Relaxed structures from a DFT study of Al(dmap)(CH3)2 adsorbed on Ni(111)

They can include metastable forms and reference structures, such as a clean host or a free molecule. Learned potentials proposed many of the starting structures, and made any amorphous part.

A slab (AlC7H18NNi100O, net moment 64 μB), relaxed in rev-vdW-DF2 with the first 50 atoms held:
128
Lattice="12.3637 0 0 -6.1818 10.7072 0 0 0 25" pbc="T T F"
Ni 0 0 6
Ni 2.473 0 6
Ni 4.946 0 6
Ni 7.418 0 6
Ni 9.891 0 6
Ni -1.236 2.141 6
Ni 1.236 2.141 6
Ni 3.709 2.141 6
Ni 6.182 2.141 6
Ni 8.655 2.141 6
Ni -2.473 4.283 6
Ni 0 4.283 6
Ni 2.473 4.283 6
Ni 4.946 4.283 6
Ni 7.418 4.283 6
Ni -3.709 6.424 6
Ni -1.236 6.424 6
Ni 1.236 6.424 6
Ni 3.709 6.424 6
Ni 6.182 6.424 6
Ni -4.946 8.566 6
Ni -2.473 8.566 6
Ni 0 8.566 6
Ni 2.473 8.566 6
Ni 4.946 8.566 6
Ni 0 1.428 8.019
Ni 2.473 1.428 8.019
Ni 4.946 1.428 8.019
Ni 7.418 1.428 8.019
Ni 9.891 1.428 8.019
Ni -1.236 3.569 8.019
Ni 1.236 3.569 8.019
Ni 3.709 3.569 8.019
Ni 6.182 3.569 8.019
Ni 8.655 3.569 8.019
Ni -2.473 5.71 8.019
Ni 0 5.71 8.019
Ni 2.473 5.71 8.019
Ni 4.946 5.71 8.019
Ni 7.418 5.71 8.019
Ni -3.709 7.852 8.019
Ni -1.236 7.852 8.019
Ni 1.236 7.852 8.019
Ni 3.709 7.852 8.019
Ni 6.182 7.852 8.019
Ni -4.946 9.993 8.019
Ni -2.473 9.993 8.019
Ni 0 9.993 8.019
Ni 2.473 9.993 8.019
Ni 4.946 9.993 8.019
Ni 3.697 0.711 10.049
Ni 6.182 0.718 10.023
Ni 8.657 0.718 10.021
Ni 0.003 2.85 10.024
Ni 2.469 2.849 10.03
Ni 4.946 2.854 10.031
Ni 7.42 2.858 10.03
Ni 9.893 2.854 10.029
Ni -1.237 4.993 10.029
Ni 1.239 4.994 10.029
Ni 3.712 4.993 10.03
Ni 6.184 4.996 10.032
Ni 8.654 4.996 10.031
Ni -2.474 7.134 10.025
Ni 0.001 7.135 10.031
Ni 2.475 7.136 10.033
Ni 4.949 7.136 10.027
Ni 7.42 7.142 10.03
Ni -1.236 9.279 10.022
Ni 1.238 9.28 10.029
Ni 3.711 9.279 10.02
Ni 1.23 0.695 10.119
Ni 11.144 0.708 10.052
Ni -3.709 9.296 10.055
Ni 6.184 9.294 10.055
Ni 4.979 0 11.999
Ni 7.419 0.003 12.022
Ni 9.854 0.004 11.996
Ni 6.185 2.149 12.028
Ni 8.648 2.148 12.029
Ni -1.249 2.164 12.011
Ni 1.23 2.169 12.041
Ni 3.72 2.167 12.018
Ni -0.004 4.295 12.02
Ni 2.474 4.292 12.024
Ni 4.948 4.289 12.034
Ni 7.417 4.285 12.033
Ni 9.885 4.288 12.031
Ni -1.236 6.421 12.032
Ni 1.235 6.425 12.032
Ni 3.704 6.42 12.033
Ni 6.18 6.421 12.033
Ni 8.653 6.42 12.034
Ni -2.459 8.538 12.004
Ni 4.927 8.539 12.001
Ni 7.419 8.544 12.013
Ni 0.006 8.559 12.022
Ni 2.464 8.561 12.027
Ni 12.346 0.01 12.233
Ni -3.666 10.705 12.172
H 5.01 10.147 13.65
O 2.714 0.118 14.17
H -0.837 10.221 14.312
H 0.203 3.32 14.432
H -2.866 8.862 14.426
C 5.679 10.425 14.526
Al 1.13 0.877 14.622
H 5.882 9.441 14.979
C -2.847 9.821 14.988
C 0.908 2.791 15.094
H 1.846 3.368 15.089
H 11.142 0.278 15.153
C -1.39 10.154 15.268
H 4.929 0.398 15.798
H -0.925 9.344 15.853
H -4.51 8.88 16.008
H 0.477 2.85 16.113
C -3.734 9.628 16.234
H 3.359 1.543 16.405
N 1.74 0.178 16.588
H -3.144 9.258 17.093
C 2.669 1.175 17.171
H 6.172 9.844 17.171
H 2.09 2.026 17.549
C -5.514 10.61 17.564
H 0.098 0.824 17.744
H 3.243 0.727 18.001
H -5.09 10.259 18.522

A slab (AlC7H18NNi100O, net moment 64.2 μB), relaxed in rev-vdW-DF2 with the first 50 atoms held:
128
Lattice="12.3637 0 0 -6.1818 10.7072 0 0 0 25" pbc="T T F"
Ni 0 0 6
Ni 2.473 0 6
Ni 4.946 0 6
Ni 7.418 0 6
Ni 9.891 0 6
Ni -1.236 2.141 6
Ni 1.236 2.141 6
Ni 3.709 2.141 6
Ni 6.182 2.141 6
Ni 8.655 2.141 6
Ni -2.473 4.283 6
Ni 0 4.283 6
Ni 2.473 4.283 6
Ni 4.946 4.283 6
Ni 7.418 4.283 6
Ni -3.709 6.424 6
Ni -1.236 6.424 6
Ni 1.236 6.424 6
Ni 3.709 6.424 6
Ni 6.182 6.424 6
Ni -4.946 8.566 6
Ni -2.473 8.566 6
Ni 0 8.566 6
Ni 2.473 8.566 6
Ni 4.946 8.566 6
Ni 0 1.428 8.019
Ni 2.473 1.428 8.019
Ni 4.946 1.428 8.019
Ni 7.418 1.428 8.019
Ni 9.891 1.428 8.019
Ni -1.236 3.569 8.019
Ni 1.236 3.569 8.019
Ni 3.709 3.569 8.019
Ni 6.182 3.569 8.019
Ni 8.655 3.569 8.019
Ni -2.473 5.71 8.019
Ni 0 5.71 8.019
Ni 2.473 5.71 8.019
Ni 4.946 5.71 8.019
Ni 7.418 5.71 8.019
Ni -3.709 7.852 8.019
Ni -1.236 7.852 8.019
Ni 1.236 7.852 8.019
Ni 3.709 7.852 8.019
Ni 6.182 7.852 8.019
Ni -4.946 9.993 8.019
Ni -2.473 9.993 8.019
Ni 0 9.993 8.019
Ni 2.473 9.993 8.019
Ni 4.946 9.993 8.019
Ni 1.239 0.713 10.031
Ni 3.711 0.713 10.034
Ni 6.183 0.711 10.032
Ni 8.655 0.711 10.029
Ni 11.127 0.709 10.027
Ni 0.003 2.853 10.028
Ni 2.475 2.852 10.03
Ni 4.945 2.854 10.034
Ni 7.417 2.855 10.032
Ni 9.892 2.855 10.03
Ni -1.235 4.996 10.031
Ni 1.24 4.997 10.026
Ni 3.709 4.996 10.027
Ni 6.182 4.996 10.034
Ni 8.655 4.997 10.035
Ni -2.473 7.14 10.033
Ni 0.001 7.14 10.028
Ni 4.948 7.137 10.026
Ni 7.42 7.138 10.034
Ni -3.708 9.28 10.034
Ni -1.232 9.28 10.034
Ni 6.181 9.279 10.027
Ni 2.476 7.154 10.062
Ni 1.254 9.269 10.073
Ni 3.695 9.27 10.067
Ni 0.005 0 12.021
Ni 2.47 0.002 12.035
Ni 4.941 0.004 12.036
Ni 7.407 0.019 12.026
Ni 9.89 0.013 12.021
Ni -1.232 2.149 12.018
Ni 1.236 2.142 12.031
Ni 3.706 2.142 12.034
Ni 6.176 2.145 12.035
Ni 8.646 2.152 12.021
Ni -0.006 4.278 12.023
Ni 2.473 4.277 12.021
Ni 4.944 4.281 12.035
Ni 7.415 4.286 12.035
Ni 9.887 4.287 12.03
Ni -1.25 6.423 12.026
Ni 1.218 6.411 12.007
Ni 3.726 6.409 12.011
Ni 6.185 6.424 12.034
Ni 8.65 6.426 12.036
Ni -4.945 8.567 12.033
Ni -2.479 8.568 12.035
Ni -0.021 8.569 12.027
Ni 4.963 8.563 12.016
Ni 2.469 8.569 12.244
H 1.11 6.165 14.111
H 10.815 0.906 14.338
O 2.53 8.561 14.268
H 3.503 6.748 14.444
H 9.313 1.831 14.572
H 5.136 8.498 14.705
C 9.914 0.996 14.971
C 2.732 7.33 14.994
C 1.461 6.51 15.105
Al 2.654 10.079 15.281
H 0.653 7.101 15.562
H 0.203 10.694 15.624
H 1.638 5.602 15.705
C 5.276 8.824 15.747
H 5.779 9.799 15.738
H 10.262 1.32 15.974
H 5.907 8.086 16.271
C 0.994 10.341 16.31
C 3.241 7.657 16.414
N 3.962 8.951 16.425
H 3.888 6.842 16.788
H 0.598 9.432 16.791
H 7.278 0.408 17.089
H 2.386 7.76 17.1
C 4.148 9.437 17.806
H 4.661 10.407 17.779
H 3.168 9.563 18.285
H 4.754 8.727 18.393

A slab (AlC7H18NNi100O, net moment 64.3 μB), relaxed in rev-vdW-DF2 with the first 50 atoms held:
128
Lattice="12.3637 0 0 -6.1818 10.7072 0 0 0 25" pbc="T T F"
Ni 0 0 6
Ni 2.473 0 6
Ni 4.946 0 6
Ni 7.418 0 6
Ni 9.891 0 6
Ni -1.236 2.141 6
Ni 1.236 2.141 6
Ni 3.709 2.141 6
Ni 6.182 2.141 6
Ni 8.655 2.141 6
Ni -2.473 4.283 6
Ni 0 4.283 6
Ni 2.473 4.283 6
Ni 4.946 4.283 6
Ni 7.418 4.283 6
Ni -3.709 6.424 6
Ni -1.236 6.424 6
Ni 1.236 6.424 6
Ni 3.709 6.424 6
Ni 6.182 6.424 6
Ni -4.946 8.566 6
Ni -2.473 8.566 6
Ni 0 8.566 6
Ni 2.473 8.566 6
Ni 4.946 8.566 6
Ni 0 1.428 8.019
Ni 2.473 1.428 8.019
Ni 4.946 1.428 8.019
Ni 7.418 1.428 8.019
Ni 9.891 1.428 8.019
Ni -1.236 3.569 8.019
Ni 1.236 3.569 8.019
Ni 3.709 3.569 8.019
Ni 6.182 3.569 8.019
Ni 8.655 3.569 8.019
Ni -2.473 5.71 8.019
Ni 0 5.71 8.019
Ni 2.473 5.71 8.019
Ni 4.946 5.71 8.019
Ni 7.418 5.71 8.019
Ni -3.709 7.852 8.019
Ni -1.236 7.852 8.019
Ni 1.236 7.852 8.019
Ni 3.709 7.852 8.019
Ni 6.182 7.852 8.019
Ni -4.946 9.993 8.019
Ni -2.473 9.993 8.019
Ni 0 9.993 8.019
Ni 2.473 9.993 8.019
Ni 4.946 9.993 8.019
Ni 1.235 0.713 10.03
Ni 3.71 0.713 10.032
Ni 6.184 0.713 10.034
Ni 8.657 0.713 10.033
Ni 11.128 0.71 10.032
Ni -0.001 2.855 10.027
Ni 2.473 2.855 10.034
Ni 4.947 2.855 10.036
Ni 7.42 2.855 10.034
Ni 9.893 2.853 10.026
Ni 1.238 4.998 10.029
Ni 3.711 4.997 10.035
Ni 6.182 4.997 10.035
Ni 8.654 4.997 10.026
Ni 2.472 7.139 10.034
Ni 4.946 7.138 10.035
Ni 7.42 7.139 10.03
Ni -3.709 9.277 10.03
Ni -1.235 9.278 10.027
Ni 1.239 9.278 10.029
Ni 3.71 9.278 10.035
Ni 6.182 9.279 10.034
Ni -1.236 5.01 10.058
Ni -2.458 7.129 10.062
Ni -0.013 7.129 10.065
Ni 2.464 0.005 12.025
Ni 4.945 0.01 12.026
Ni 7.42 0.004 12.032
Ni 9.889 0.001 12.035
Ni 12.36 0.001 12.034
Ni 1.236 2.138 12.03
Ni 3.707 2.145 12.033
Ni 6.18 2.145 12.035
Ni 8.65 2.138 12.034
Ni 11.124 2.137 12.024
Ni 0.016 4.267 12.009
Ni 2.477 4.282 12.032
Ni 4.944 4.285 12.036
Ni 7.41 4.283 12.034
Ni 9.87 4.265 12.005
Ni 1.252 6.425 12.028
Ni 3.71 6.427 12.036
Ni 6.176 6.427 12.037
Ni 8.629 6.426 12.016
Ni -2.483 8.582 12.015
Ni 0.01 8.585 12.015
Ni 2.472 8.57 12.035
Ni 4.943 8.568 12.036
Ni 7.41 8.568 12.032
Ni -1.233 6.43 12.207
H -2.378 4.597 14.17
O -1.324 6.383 14.215
H -0.067 3.956 14.442
H -1.097 10.213 14.488
H -2.75 9.579 14.617
C -1.77 5.194 14.892
C -1.753 9.557 15.09
H 1.578 8.186 15.246
C -0.606 4.322 15.336
Al -0.933 7.779 15.324
H 8.71 6.018 15.445
H -0.97 3.439 15.886
H 0.125 4.865 15.951
C -2.749 5.666 15.966
C 0.911 7.76 16.016
H -1.847 10.053 16.076
H 1.321 6.768 16.264
H -3.85 8.088 16.288
H 9.324 4.854 16.656
N -2.199 6.831 16.732
H 1.022 8.401 16.909
C -3.317 7.705 17.166
H -0.65 5.703 17.654
H -2.917 8.554 17.734
H -4.018 7.139 17.804
C -1.458 6.383 17.936
H -1.021 7.256 18.437
H -2.142 5.867 18.632

A slab (AlC7H18NNi100O, net moment 64.3 μB), relaxed in rev-vdW-DF2 with the first 50 atoms held:
128
Lattice="12.3637 0 0 -6.1818 10.7072 0 0 0 25" pbc="T T F"
Ni 0 0 6
Ni 2.473 0 6
Ni 4.946 0 6
Ni 7.418 0 6
Ni 9.891 0 6
Ni -1.236 2.141 6
Ni 1.236 2.141 6
Ni 3.709 2.141 6
Ni 6.182 2.141 6
Ni 8.655 2.141 6
Ni -2.473 4.283 6
Ni 0 4.283 6
Ni 2.473 4.283 6
Ni 4.946 4.283 6
Ni 7.418 4.283 6
Ni -3.709 6.424 6
Ni -1.236 6.424 6
Ni 1.236 6.424 6
Ni 3.709 6.424 6
Ni 6.182 6.424 6
Ni -4.946 8.566 6
Ni -2.473 8.566 6
Ni 0 8.566 6
Ni 2.473 8.566 6
Ni 4.946 8.566 6
Ni 0 1.428 8.019
Ni 2.473 1.428 8.019
Ni 4.946 1.428 8.019
Ni 7.418 1.428 8.019
Ni 9.891 1.428 8.019
Ni -1.236 3.569 8.019
Ni 1.236 3.569 8.019
Ni 3.709 3.569 8.019
Ni 6.182 3.569 8.019
Ni 8.655 3.569 8.019
Ni -2.473 5.71 8.019
Ni 0 5.71 8.019
Ni 2.473 5.71 8.019
Ni 4.946 5.71 8.019
Ni 7.418 5.71 8.019
Ni -3.709 7.852 8.019
Ni -1.236 7.852 8.019
Ni 1.236 7.852 8.019
Ni 3.709 7.852 8.019
Ni 6.182 7.852 8.019
Ni -4.946 9.993 8.019
Ni -2.473 9.993 8.019
Ni 0 9.993 8.019
Ni 2.473 9.993 8.019
Ni 4.946 9.993 8.019
Ni 1.236 0.712 10.029
Ni 3.709 0.71 10.032
Ni 6.183 0.712 10.036
Ni 8.656 0.71 10.032
Ni 11.131 0.714 10.031
Ni 2.473 2.854 10.025
Ni 4.947 2.854 10.031
Ni 7.42 2.854 10.03
Ni 9.893 2.856 10.028
Ni 3.708 4.998 10.025
Ni 6.184 4.999 10.028
Ni 8.659 4.997 10.026
Ni -2.47 7.136 10.029
Ni 0.002 7.138 10.03
Ni 2.472 7.135 10.033
Ni 4.946 7.14 10.031
Ni 7.419 7.139 10.031
Ni -3.708 9.277 10.034
Ni -1.235 9.278 10.034
Ni 1.238 9.278 10.036
Ni 3.711 9.278 10.034
Ni 6.182 9.279 10.034
Ni 0.002 2.873 10.067
Ni -1.22 4.989 10.069
Ni 1.221 4.99 10.065
Ni 4.944 0.001 12.035
Ni 7.416 0.001 12.036
Ni 1.244 2.121 12.013
Ni 3.715 2.135 12.023
Ni 6.179 2.14 12.034
Ni 8.647 2.135 12.024
Ni 11.113 2.126 12.019
Ni 2.49 4.282 12.007
Ni 4.949 4.284 12.023
Ni 7.408 4.281 12.018
Ni 9.878 4.279 12.02
Ni -3.714 6.435 12.018
Ni -1.244 6.445 12.024
Ni 1.236 6.445 12.026
Ni 3.711 6.431 12.025
Ni 6.178 6.428 12.029
Ni -2.476 8.57 12.035
Ni -0.003 8.573 12.036
Ni 2.472 8.571 12.036
Ni 4.944 8.568 12.034
Ni 7.414 8.569 12.034
Ni -3.711 10.705 12.035
Ni 3.705 10.706 12.034
Ni 6.178 10.706 12.034
Ni -0.002 4.284 12.245
H 2.761 4.212 14.113
H 8.643 4.046 14.339
O -0.025 4.252 14.269
H 1.016 2.48 14.465
H 8.633 5.812 14.552
H 11.033 2.005 14.728
C 0.921 3.447 15.003
C 9.032 4.87 14.964
C 2.283 4.106 15.108
Al -1.384 4.951 15.274
H 2.197 5.111 15.55
H -0.635 7.368 15.594
H 2.965 3.491 15.717
H 9.589 2.143 15.762
C 10.683 2.064 15.77
H 8.568 4.754 15.966
H 10.985 1.146 16.304
C -0.744 6.515 16.287
C 0.376 3.199 16.427
N -1.103 3.259 16.436
H 0.735 2.227 16.812
H 0.24 6.385 16.768
H 0.734 3.991 17.103
H -1.458 6.837 17.064
C -1.616 3.369 17.816
H 9.653 3.437 17.788
H -1.212 4.276 18.285
H -1.327 2.487 18.413
